Relaxed surfaces of Er2Sm3PbPt2 (I-42m)

Miller indices refer to the conventional cell with roughly a = 7.9 Å, c = 13.6 Å. A slab's termination, or an adsorbate's site, needn't be the most stable one. Unless it was free, the lattice is the bulk crystal's, which may come from another functional.

A (001) slab (8 Er, 4 Pb, 8 Pt and 12 Sm atoms), relaxed in r2SCAN with the first 16 atoms held:
32
Lattice="7.9067 0 0 0 7.9067 0 0 0 27.4999" pbc="T T F"
Sm 3.953 0 11.115
Pt 6.832 1.075 11.109
Pt 2.879 2.879 11.122
Sm 0 3.953 11.115
Pt 5.028 5.028 11.122
Pt 1.075 6.832 11.109
Er 5.174 2.733 12.928
Er 2.733 5.174 12.928
Sm 1.271 1.271 12.999
Sm 6.636 6.636 12.999
Pb 3.953 0 14.5
Pb 0 3.953 14.5
Sm 6.636 1.271 16.001
Sm 1.271 6.636 16.001
Er 2.733 2.733 16.073
Er 5.174 5.174 16.073
Pb 3.953 0 7.89
Pb 0 3.953 7.89
Sm 5.309 2.598 9.194
Sm 2.598 5.309 9.194
Er 1.343 1.343 9.302
Er 6.563 6.563 9.302
Sm 3.953 0 17.799
Sm 0 3.953 17.799
Pt 1.086 1.086 17.996
Pt 5.025 2.881 17.965
Pt 2.881 5.025 17.965
Pt 6.821 6.821 17.996
Er 6.62 1.286 19.553
Er 1.286 6.62 19.553
Sm 2.654 2.654 19.707
Sm 5.252 5.252 19.707

A (001) slab (8 Er, 4 Pb, 8 Pt and 12 Sm atoms), relaxed in r2SCAN:
32
Lattice="7.9067 0 0 0 7.9067 0 0 0 29.0009" pbc="T T F"
Pb 3.953 0 7.867
Sm 5.272 2.593 9.235
Sm 2.635 5.314 9.235
Er 1.39 1.226 9.393
Er 6.517 6.681 9.393
Pt 6.874 1.1 11.055
Pt 2.88 2.913 11.076
Pt 5.027 4.994 11.076
Pt 1.033 6.807 11.055
Sm 3.953 0 11.206
Sm 0 3.953 11.196
Er 5.18 2.735 12.913
Er 2.727 5.172 12.913
Sm 1.282 1.265 12.997
Sm 6.625 6.641 12.997
Pb 3.953 0 14.522
Pb 0 3.953 14.479
Sm 6.641 1.282 16.004
Sm 1.265 6.625 16.004
Er 2.735 2.727 16.087
Er 5.172 5.18 16.087
Sm 3.953 0 17.805
Sm 0 3.953 17.795
Pt 1.1 1.033 17.946
Pt 4.994 2.88 17.924
Pt 2.913 5.027 17.924
Pt 6.807 6.874 17.946
Er 6.681 1.39 19.608
Er 1.226 6.517 19.608
Sm 2.593 2.635 19.766
Sm 5.314 5.272 19.766
Pb 0 3.953 21.134

A (112) slab (12 Er, 6 Pb, 12 Pt and 18 Sm atoms), relaxed in r2SCAN with the first 16 atoms held:
48
Lattice="8.7805 0 0 0 11.1818 0 0 0 27.9633" pbc="T T F"
Sm 6.479 5.591 12.041
Sm 1.157 3.794 12.567
Pt 3.583 5.591 12.599
Sm 1.157 7.388 12.567
Sm 5.207 0 13.581
Pt 2.605 1.52 13.762
Pb 7.001 2.795 13.767
Pb 7.001 8.386 13.767
Pt 2.605 9.662 13.762
Er 0.114 0 13.943
Er 4.008 3.865 14.921
Pt 1.648 5.591 14.943
Er 4.008 7.317 14.921
Er 7.532 5.591 15.593
Sm 0.83 2.795 15.922
Sm 0.83 8.386 15.922
Sm 1.019 0 7.978
Sm 4.805 1.849 8.318
Sm 4.805 9.333 8.318
Pt 7.056 0 8.471
Sm 8.55 5.591 9.172
Pb 1.755 2.893 9.273
Pb 1.755 8.288 9.273
Pt 6.051 4.079 9.628
Pt 6.051 7.102 9.628
Er 3.602 5.591 9.703
Er 7.642 1.798 10.491
Er 7.642 9.384 10.491
Pt 5.074 0 10.609
Er 2.286 0 11.261
Sm 4.415 2.768 11.645
Sm 4.415 8.413 11.645
Sm 2.847 0 16.289
Pt 8.746 0 16.906
Sm 6.323 1.791 16.867
Sm 6.323 9.391 16.867
Er 5.205 5.591 18.001
Pt 7.645 4.065 18.128
Sm 1.401 5.591 18.094
Pt 7.645 7.117 18.128
Pb 3.334 2.897 18.354
Pb 3.334 8.285 18.354
Er 0.332 1.763 19.039
Er 0.332 9.419 19.039
Pt 6.801 0 19.329
Er 4.129 0 19.378
Sm 6.005 2.846 20.135
Sm 6.005 8.336 20.135

A (103) slab (24 Er, 12 Pb, 24 Pt and 36 Sm atoms), relaxed in r2SCAN with the first 38 atoms held:
96
Lattice="14.2172 0 0 4.3972 15.1898 0 0 0 27.2726" pbc="T T F"
Sm 3.232 0.387 11.65
Sm 5.431 7.982 11.65
Pb 14.143 0.021 11.676
Sm 11.544 2.097 11.703
Pb 16.342 7.616 11.676
Sm 13.743 9.691 11.703
Pt 8.234 6.967 12.129
Pt 10.432 14.562 12.129
Er 3.132 4.479 12.437
Er 5.331 12.074 12.437
Sm 5.936 2.397 12.656
Sm 8.134 9.992 12.656
Sm 8.718 0.269 12.963
Sm 10.916 7.864 12.963
Pt 5.843 5.421 13.195
Pt 8.041 13.016 13.195
Er 14.635 2.724 13.647
Er 8.577 4.478 13.625
Pb 11.945 4.773 13.636
Er 16.833 10.319 13.647
Er 10.775 12.073 13.625
Pb 14.143 12.368 13.636
Pt 3.232 2.061 14.078
Pt 5.431 9.656 14.078
Sm 14.466 6.837 14.31
Sm 16.664 14.432 14.31
Sm 3.737 7.15 14.616
Sm 5.936 14.744 14.616
Er 7.219 7.412 14.835
Er 9.418 15.007 14.835
Pt 2.037 4.645 15.143
Pt 4.235 12.24 15.143
Pb 7.548 1.931 15.596
Sm 10.854 2.296 15.57
Sm 4.948 4.006 15.623
Pb 9.746 9.526 15.596
Sm 13.052 9.891 15.57
Sm 7.147 11.601 15.623
Sm 11.968 5.84 7.788
Sm 14.204 13.489 7.804
Pb 8.807 5.725 7.857
Pt 14.801 5.203 8.478
Pt 16.949 12.835 8.458
Er 9.827 2.774 8.685
Er 12.023 10.234 8.692
Sm 12.598 0.542 8.776
Sm 14.809 8.108 8.79
Sm 3.245 5.736 9.127
Sm 5.4 13.317 9.167
Pt 12.527 3.456 9.342
Pt 14.62 11.082 9.306
Pb 4.309 2.787 9.633
Pb 6.487 10.38 9.625
Er 6.932 0.806 9.836
Er 1.098 2.704 9.795
Er 9.054 8.34 9.764
Er 3.241 10.32 9.771
Pt 9.797 0.164 9.939
Pt 12.063 7.769 9.99
Sm 6.877 4.828 10.311
Sm 9.023 12.446 10.399
Sm 10.359 5.332 10.803
Sm 12.562 12.885 10.785
Er 13.814 5.533 10.968
Er 16.013 13.15 10.96
Pt 8.609 2.722 11.22
Pt 10.803 10.342 11.159
Pt 13.67 1.251 16.06
Pt 15.886 8.875 16.107
Er 10.779 6.42 16.308
Er 12.975 14.024 16.306
Sm 13.584 4.389 16.47
Sm 15.755 11.966 16.488
Sm 4.292 9.699 16.875
Sm 2.05 2.11 16.959
Pt 13.447 7.372 17.282
Pt 15.696 14.913 17.336
Er 4.247 13.925 17.439
Er 8.008 4.817 17.472
Er 2.069 6.243 17.509
Er 10.233 12.42 17.509
Pb 7.533 14.195 17.63
Pb 5.323 6.608 17.655
Pt 10.762 3.967 17.933
Pt 13.044 11.538 17.962
Sm 7.829 8.502 18.102
Sm 5.585 0.945 18.153
Sm 9.125 1.539 18.477
Sm 11.31 9.132 18.498
Er 12.667 1.943 18.592
Er 14.796 9.436 18.575
Pt 9.787 6.646 18.807
Pt 11.994 14.284 18.797
Pb 15.115 3.88 19.417
Sm 12.52 5.69 19.484
Sm 14.664 13.347 19.468

A (102) slab (16 Er, 8 Pb, 16 Pt and 24 Sm atoms), relaxed in r2SCAN:
64
Lattice="7.9067 0 0 0 20.8187 0 0 0 24.5824" pbc="T T F"
Pt 5.199 10.274 7.923
Sm 2.823 17.76 7.893
Pt 2.767 20.727 7.998
Er 5.115 7.375 8.071
Sm 1.577 2.404 8.269
Pb 4.075 4.338 8.35
Sm 0.096 9.64 8.363
Er 6.32 12.718 8.365
Pb 3.921 14.8 8.374
Sm 7.816 20.051 8.448
Sm 1.462 6.305 8.801
Sm 2.818 11.808 8.916
Er 6.471 16.771 8.942
Er 5.012 1.352 9.142
Pt 2.884 8.757 9.175
Pt 5.021 19.226 9.18
Pt 0.999 17.83 10.117
Pt 6.943 7.464 10.161
Sm 6.675 4.498 10.295
Er 1.219 14.944 10.383
Er 2.677 20.249 10.642
Sm 5.218 9.853 10.68
Pb 7.892 1.43 10.908
Pb 0.031 11.818 10.908
Sm 3.888 17.031 11.121
Sm 3.942 6.556 11.161
Sm 5.077 13.72 11.415
Er 2.809 3.28 11.51
Er 1.272 8.752 11.534
Sm 6.572 19.235 11.611
Pt 1.153 5.789 11.7
Pt 6.773 16.169 11.667
Pt 5.107 4.419 12.882
Pt 2.819 14.857 12.915
Er 5.226 1.456 13.048
Sm 2.619 11.791 12.972
Er 6.762 6.928 13.072
Sm 1.124 17.306 13.168
Sm 7.896 3.652 13.421
Sm 7.841 13.996 13.461
Pb 3.938 8.778 13.675
Pb 3.985 19.208 13.675
Sm 1.264 0.355 13.902
Er 6.631 10.778 13.94
Er 5.172 16.083 14.199
Sm 2.721 5.71 14.288
Pt 2.989 2.744 14.422
Pt 4.952 13.196 14.466
Pt 6.837 1.451 15.407
Er 1.059 8.856 15.44
Pt 1.067 11.801 15.403
Er 2.518 14.256 15.64
Sm 6.771 19.218 15.667
Sm 5.415 3.903 15.781
Sm 3.863 10.976 16.134
Sm 4.049 0.568 16.219
Pb 0.122 5.87 16.232
Pb 7.874 16.227 16.208
Er 2.367 18.309 16.217
Sm 5.531 7.804 16.313
Er 1.161 2.833 16.511
Pt 6.72 10.3 16.585
Sm 6.777 13.266 16.689
Pt 1.246 20.752 16.659
